Relaxed structures: InAs0.4375P0.5625/In0.75Al0.25As0.5P0.5 on In0.75Al0.25As(001)

Each layer is strained to the substrate's lattice, and an alloy is one quasirandom cell.

Bulk InAs0.4375P0.5625, strained in its (001) plane (7 As, 16 In and 9 P atoms), relaxed in r2SCAN+rVV10:
32
Lattice="8.4584 0 0 0 8.4584 0 0 0 11.9245" pbc="T T T"
In 4.277 8.411 0.746
In 8.408 -0.001 0.793
In 8.452 4.232 0.83
In 4.238 4.275 0.783
P 2.131 4.246 2.259
P 6.33 4.243 2.26
As 2.129 8.446 2.259
P 6.327 8.444 2.266
In 6.299 2.117 3.683
In 2.165 2.157 3.738
In 6.34 6.34 3.728
In 2.116 6.305 3.783
P 4.253 2.121 5.208
As 8.441 2.12 5.206
P 4.249 6.337 5.204
P 8.437 6.336 5.2
In 4.271 8.456 6.648
In 4.277 4.231 6.659
In 8.408 4.277 6.705
In 8.415 8.408 6.695
As 2.128 4.246 8.172
P 6.327 4.245 8.176
As 2.129 8.442 8.17
P 6.327 8.443 8.174
In 6.34 2.12 9.603
In 2.115 2.114 9.69
In 2.165 6.345 9.739
In 6.298 6.338 9.651
As 4.254 2.123 11.194
As 8.431 2.125 11.191
P 4.257 6.334 11.193
As 8.435 6.335 11.188

A superlattice of the two layers (6 Al, 21 As, 42 In and 27 P atoms), relaxed in r2SCAN:
96
Lattice="8.4584 0 0 0 8.4584 0 0 0 35.1535" pbc="T T T"
In 8.386 0.03 0.762
In 4.3 0.056 0.774
In 4.248 4.179 0.82
In 8.439 4.204 0.776
As 2.113 0.022 2.234
P 2.107 4.208 2.24
P 6.345 0.005 2.287
P 6.353 4.226 2.268
In 6.322 2.121 3.716
In 2.115 6.306 3.733
In 6.343 6.338 3.72
In 2.143 2.154 3.761
P 4.25 2.121 5.21
P 4.239 6.338 5.184
P 8.447 6.338 5.188
As 8.443 2.118 5.251
In 4.274 4.236 6.656
In 8.412 4.291 6.717
In 8.417 8.394 6.711
In 4.269 8.451 6.651
As 2.132 4.247 8.182
P 6.324 4.248 8.18
As 2.131 8.439 8.188
P 6.326 8.438 8.186
In 6.341 2.123 9.617
In 2.113 2.117 9.707
In 6.298 6.334 9.666
In 2.163 6.339 9.755
As 4.253 2.125 11.214
As 8.43 2.135 11.221
P 4.257 6.329 11.201
As 8.434 6.321 11.212
In 4.239 4.283 12.729
In 4.271 8.402 12.68
In 8.41 8.451 12.73
In 8.451 4.235 12.813
P 2.151 4.261 14.231
P 6.309 4.25 14.234
As 2.128 8.424 14.2
P 6.323 8.432 14.191
In 6.269 2.093 15.617
In 2.195 2.142 15.664
In 6.325 6.361 15.698
In 2.134 6.315 15.779
As 8.444 2.125 17.075
P 4.249 2.018 17.187
P 8.423 6.325 17.167
P 4.266 6.434 17.238
Al 4.257 0.016 18.53
In 4.295 4.205 18.574
In 8.378 4.226 18.631
In 8.428 8.45 18.59
As 2.235 0.005 19.947
As 2.13 4.229 20.036
As 6.218 0.109 20.052
P 6.313 4.12 20.139
In 2.174 2.096 21.535
Al 6.297 2.151 21.508
In 6.308 6.317 21.473
In 2.157 6.369 21.523
P 8.349 2.119 22.772
P 8.447 6.342 22.86
P 4.349 2.131 22.979
As 4.25 6.335 23.108
In 8.392 0.022 24.236
Al 4.301 0.081 24.293
Al 4.252 4.155 24.343
In 8.442 4.209 24.275
As 2.205 0.03 25.609
P 6.25 0.019 25.645
P 2.22 4.199 25.632
P 6.243 4.213 25.662
In 6.325 2.106 27.122
In 2.182 6.312 27.114
In 6.282 6.355 27.079
In 2.126 2.146 27.162
P 8.441 2.128 28.541
As 8.439 6.324 28.569
As 4.241 2.03 28.723
As 4.258 6.428 28.753
In 8.433 0.061 30.033
Al 4.256 0.02 30.143
In 8.386 4.159 30.079
In 4.296 4.21 30.192
As 2.184 0.021 31.484
As 6.277 0.119 31.584
As 2.078 4.217 31.577
P 6.377 4.11 31.672
In 6.392 6.318 32.993
In 2.061 6.372 33.042
In 2.124 2.096 33.095
Al 6.343 2.151 33.055
P 4.352 2.132 34.423
P 8.342 2.113 34.411
As 4.242 6.333 34.487
P 8.439 6.35 34.511
